Relaxed structures: CoAu2Zn5

The outermost plane of Au on both faces of a (100) film of CoAu2Zn5 was replaced by Cu, Ag or Pt. The film has 32 atoms in its cell. They relaxed, at the in-plane lattice that an earlier step gave it.

A (100) film of CoAu2Zn5, about 8 Å thick (on the ordered crystal's own axes), relaxed in PBEsol:
32
Lattice="14.3704 0 0 0 3.9367 0 0 0 18.9048" pbc="T T F"
Zn 5.87 0 6.386
Zn 8.5 0 6.386
Zn 2.034 0 6.493
Zn 12.336 0 6.493
Zn 0 1.968 6.514
Au 4.207 1.968 6.532
Au 10.163 1.968 6.532
Co 7.185 1.968 7.06
Co 0 0 8.008
Zn 1.835 1.968 8.185
Zn 12.536 1.968 8.185
Au 3.745 0 8.47
Au 10.625 0 8.47
Zn 7.185 0 8.809
Zn 5.59 1.968 8.866
Zn 8.781 1.968 8.866
Zn 1.596 0 10.039
Zn 12.775 0 10.039
Zn 0 1.968 10.095
Au 3.44 1.968 10.435
Au 10.931 1.968 10.435
Zn 5.35 0 10.72
Zn 9.02 0 10.72
Co 7.185 1.968 10.897
Co 0 0 11.845
Au 2.978 0 12.373
Zn 7.185 0 12.391
Au 11.393 0 12.373
Zn 5.151 1.968 12.412
Zn 9.219 1.968 12.412
Zn 1.315 1.968 12.519
Zn 13.055 1.968 12.519

A (100) film of CoAu2Zn5, about 8 Å thick (on the ordered crystal's own axes), relaxed in r2SCAN:
32
Lattice="14.3704 0 0 0 3.9367 0 0 0 18.9048" pbc="T T F"
Zn 5.88 0 6.319
Zn 8.491 0 6.319
Zn 2.026 0 6.474
Zn 12.344 0 6.474
Zn 0 1.968 6.495
Au 4.221 1.968 6.484
Au 10.149 1.968 6.484
Co 7.185 1.968 7.032
Co 0 0 7.993
Zn 1.82 1.968 8.186
Zn 12.55 1.968 8.186
Au 3.731 0 8.453
Au 10.639 0 8.453
Zn 7.185 0 8.776
Zn 5.592 1.968 8.851
Zn 8.778 1.968 8.851
Zn 1.593 0 10.054
Zn 12.778 0 10.054
Zn 0 1.968 10.129
Au 3.454 1.968 10.452
Au 10.916 1.968 10.452
Zn 5.365 0 10.719
Zn 9.005 0 10.719
Co 7.185 1.968 10.911
Co 0 0 11.873
Au 2.964 0 12.421
Zn 7.185 0 12.41
Au 11.406 0 12.421
Zn 5.159 1.968 12.431
Zn 9.212 1.968 12.431
Zn 1.305 1.968 12.586
Zn 13.065 1.968 12.586

A (100) film of CoAu2Zn5, about 8 Å thick (on the ordered crystal's own axes), with Ag for the outermost Au, spin-polarized, relaxed in PBEsol:
32
Lattice="14.3704 0 0 0 3.9367 0 0 0 19.1351" pbc="T T F"
Ag 3.864 1.968 6.499
Ag 10.506 1.968 6.499
Zn 5.755 0 6.568
Zn 8.615 0 6.568
Zn 1.638 0 6.719
Zn 12.733 0 6.719
Zn 0 1.968 6.693
Co 7.185 1.968 7.089
Au 3.551 0 8.495
Au 10.819 0 8.495
Zn 1.729 1.968 8.525
Zn 12.642 1.968 8.525
Co 0 0 8.73
Zn 7.185 0 8.748
Zn 5.4 1.968 8.667
Zn 8.97 1.968 8.667
Zn 0 1.968 10.387
Co 7.185 1.968 10.405
Zn 1.785 0 10.468
Zn 12.585 0 10.468
Zn 5.456 0 10.61
Zn 8.914 0 10.61
Au 3.634 1.968 10.64
Au 10.736 1.968 10.64
Co 0 0 12.046
Zn 7.185 0 12.442
Zn 5.548 1.968 12.416
Zn 8.823 1.968 12.416
Ag 3.321 0 12.636
Ag 11.049 0 12.636
Zn 1.43 1.968 12.567
Zn 12.94 1.968 12.567

A (100) film of CoAu2Zn5, about 8 Å thick (on the ordered crystal's own axes), with Pt for the outermost Au, relaxed in PBEsol:
32
Lattice="14.3704 0 0 0 3.9367 0 0 0 19.1351" pbc="T T F"
Zn 2.346 0 6.501
Zn 12.025 0 6.501
Zn 0 1.968 6.549
Zn 5.863 0 6.572
Zn 8.507 0 6.572
Pt 4.25 1.968 6.821
Pt 10.12 1.968 6.821
Co 7.185 1.968 7.267
Co 0 0 8.007
Zn 1.906 1.968 8.113
Zn 12.464 1.968 8.113
Au 3.859 0 8.661
Au 10.511 0 8.661
Zn 7.185 0 9.133
Zn 5.616 1.968 9.093
Zn 8.754 1.968 9.093
Zn 1.569 0 10.042
Zn 12.802 0 10.042
Zn 0 1.968 10.002
Au 3.326 1.968 10.474
Au 11.044 1.968 10.474
Zn 5.279 0 11.022
Zn 9.091 0 11.022
Co 7.185 1.968 11.128
Co 0 0 11.868
Pt 2.935 0 12.314
Pt 11.435 0 12.314
Zn 7.185 0 12.586
Zn 1.322 1.968 12.563
Zn 4.839 1.968 12.634
Zn 9.531 1.968 12.634
Zn 13.048 1.968 12.563

A (100) film of CoAu2Zn5, about 8 Å thick (on the ordered crystal's own axes), with Pt for the outermost Au, relaxed in r2SCAN:
32
Lattice="14.3704 0 0 0 3.9367 0 0 0 19.1351" pbc="T T F"
Zn 2.335 0 6.476
Zn 5.861 0 6.525
Zn 8.509 0 6.525
Zn 12.035 0 6.476
Zn 0 1.968 6.531
Pt 4.245 1.968 6.785
Pt 10.125 1.968 6.785
Co 7.185 1.968 7.239
Co 0 0 7.991
Zn 1.901 1.968 8.101
Zn 12.469 1.968 8.101
Au 3.849 0 8.648
Au 10.522 0 8.648
Zn 7.185 0 9.135
Zn 5.619 1.968 9.075
Zn 8.752 1.968 9.075
Zn 0 1.968 10.001
Zn 1.567 0 10.06
Zn 12.804 0 10.06
Au 3.336 1.968 10.487
Au 11.034 1.968 10.487
Zn 5.284 0 11.034
Zn 9.086 0 11.034
Co 7.185 1.968 11.144
Co 0 0 11.896
Pt 2.94 0 12.35
Pt 11.43 0 12.35
Zn 7.185 0 12.604
Zn 1.324 1.968 12.61
Zn 13.046 1.968 12.61
Zn 4.85 1.968 12.659
Zn 9.521 1.968 12.659
